Relaxed crystal structures

GaAlN2 (Pmm2), relaxed in HSE06:
{"group": "Pmm2", "cell": {"a": 3.134, "b": 9.406, "c": 4.428}, "sites": [["Ga", "1a", 0, 0, 0], ["Ga", "2h", 0.5, 0.1707, 0.5], ["Al", "2g", 0, 0.3373, -0.0007], ["Al", "1d", 0.5, 0.5, 0.4986], ["N", "1c", 0.5, 0, 0.2555], ["N", "2g", 0, 0.1724, 0.7578], ["N", "2h", 0.5, 0.3392, 0.2415], ["N", "1b", 0, 0.5, 0.7443]]}

Ga4AlN5 (Imm2), relaxed in HSE06:
{"group": "Imm2", "cell": {"a": 3.162, "b": 15.812, "c": 4.469}, "sites": [["Al", "2a", 0, 0, 0], ["Ga", "4d", 0.5, 0.0987, 0.4999], ["Ga", "4d", 0, 0.1992, 0.0001], ["N", "2b", 0.5, 0, 0.2361], ["N", "4d", 0, 0.0972, 0.7546], ["N", "4d", 0.5, 0.1999, 0.2524]]}

LaGaN2 (I-42d), relaxed in HSE06:
{"group": "I-42d", "cell": {"a": 5.666, "c": 7.21}, "sites": [["Ga", "4a", 0, 0, 0], ["La", "4b", 0, 0, 0.5], ["N", "8d", 0.1831, 0.25, 0.125]]}

LiGaN (P-3m1), relaxed in HSE06:
{"group": "P-3m1", "cell": {"a": 3.15, "c": 7.387}, "sites": [["Ga", "2c", 0, 0, 0.1675], ["N", "2d", "1/3", "2/3", 0.2925], ["Li", "2d", "1/3", "2/3", 0.5923]]}

MgGa2N2 (P63/mmc), relaxed in HSE06:
{"group": "P6_3/mmc", "cell": {"a": 3.076, "c": 14.149}, "sites": [["Mg", "2a", 0, 0, 0], ["N", "4f", "1/3", "2/3", 0.0965], ["Ga", "4f", "2/3", "1/3", 0.1627]]}

MgGa4N4 (R3m), relaxed in HSE06:
{"group": "R3m", "cell": {"a": 3.121, "c": 37.024}, "sites": [["Mg", "3a", 0, 0, 0], ["N", "3a", 0, 0, 0.7037], ["Ga", "3a", 0, 0, 0.3946], ["N", "3a", 0, 0, 0.4449], ["Ga", "3a", 0, 0, 0.7999], ["Ga", "3a", 0, 0, 0.8668], ["N", "3a", 0, 0, 0.5552], ["Ga", "3a", 0, 0, 0.6054], ["N", "3a", 0, 0, 0.2963]]}

CaGa2N2 (P63/mmc), relaxed in HSE06:
{"group": "P6_3/mmc", "cell": {"a": 3.202, "c": 14.859}, "sites": [["Ca", "2a", 0, 0, 0], ["N", "4f", "1/3", "2/3", 0.1073], ["Ga", "4f", "2/3", "1/3", 0.167]]}

Ga2AlN3 (Pmn21), relaxed in HSE06:
{"group": "Pmn2_1", "cell": {"a": 3.149, "b": 9.451, "c": 4.453}, "sites": [["Ga", "2a", 0, 0.0849, 0.0007], ["Ga", "2a", 0, 0.7459, 0], ["Al", "2a", 0, 0.4192, -0.0007], ["N", "2a", 0, 0.9157, 0.7542], ["N", "2a", 0, 0.2556, 0.7564], ["N", "2a", 0, 0.5783, 0.7398]]}

GaAlN2 (P-4m2), relaxed in HSE06:
{"group": "P-4m2", "cell": {"a": 3.137, "c": 8.841}, "sites": [["N", "1a", 0, 0, 0], ["Ga", "2g", 0, 0.5, 0.1291], ["N", "2f", 0.5, 0.5, 0.2592], ["Al", "2g", 0, 0.5, 0.621], ["N", "1d", 0, 0, 0.5]]}

MgGa2N2 (R-3m), relaxed in PBE0:
{"group": "R-3m", "cell": {"a": 3.078, "c": 21.237}, "sites": [["Mg", "3a", 0, 0, 0], ["Ga", "6c", 0, 0, 0.4418], ["N", "6c", 0, 0, 0.269]]}
